Tetragonal Li2AlPTe from first principles

Li2AlPTe was derived from Li2GaPTe (P4/mmm; itself a randomly generated crystal) by replacing Ga by Al.

VASP relaxed the cell in PBEsol, with PBE PAW potentials (Li_sv, Al, P, Te), a 520 eV cutoff, Gaussian smearing of 0.1 eV. A copy was also relaxed with the machine-learned potential PET-OMat-S and r2SCAN (VASP).

Computing times, on virtual CPUs of a shared server
Method | k-points | One run
PBEsol (VASP) | 10×10×5 | 27 s on 1 CPU
r2SCAN (VASP) | 10×10×5 | 86 s on 1 CPU
PET-OMat-S | n/a | under 1 s on 1 CPU
One run is the wall time to compute the 5-atom cell from scratch, at fixed geometry with those k-points, plus any analysis of its bands, orbitals and charges, which differs between methods.

A machine-learned potential finds that this structure, once disturbed, distorts and gains at least 198 meV per atom. The density of states is a broadened average over interpolated bands, and can be 20% or more from the value at the Fermi level itself. PBEsol: This metal's shear constants change too much with the k-mesh or smearing to give. The formation energy's elemental references include orthorhombic P.

Formation energy (eV/atom): PBEsol gives −0.525, PET-OMat-S gives −0.520, r2SCAN gives −0.601
Volume per atom (Å³): PBEsol gives 19.15, PET-OMat-S gives 19.68, r2SCAN gives 19.55
Bulk modulus (GPa): PBEsol gives 47, PET-OMat-S gives 42
Density of states at E_F (states/eV per atom): PBEsol gives 0.19, r2SCAN gives 0.17
Highest phonon at Γ (cm⁻¹): PBEsol gives 445, PET-OMat-S gives 440

It has no band gap in PBEsol, and the states at the Fermi level are mainly Te p.

At 0 K, PBEsol finds it unstable, with imaginary vibration at the zone centre (down to 43i cm⁻¹).

The crystal is tetragonal (P4/mmm). Its primitive cell in POSCAR format:
Li2AlPTe
1.0
3.5581 0 0
0 3.5581 0
0 0 7.5628
Li P Al Te
2 1 1 1
Direct
0.5 0.5 0.1801
0.5 0.5 0.8199
0.5 0.5 0.5
0 0 0.5
0 0 0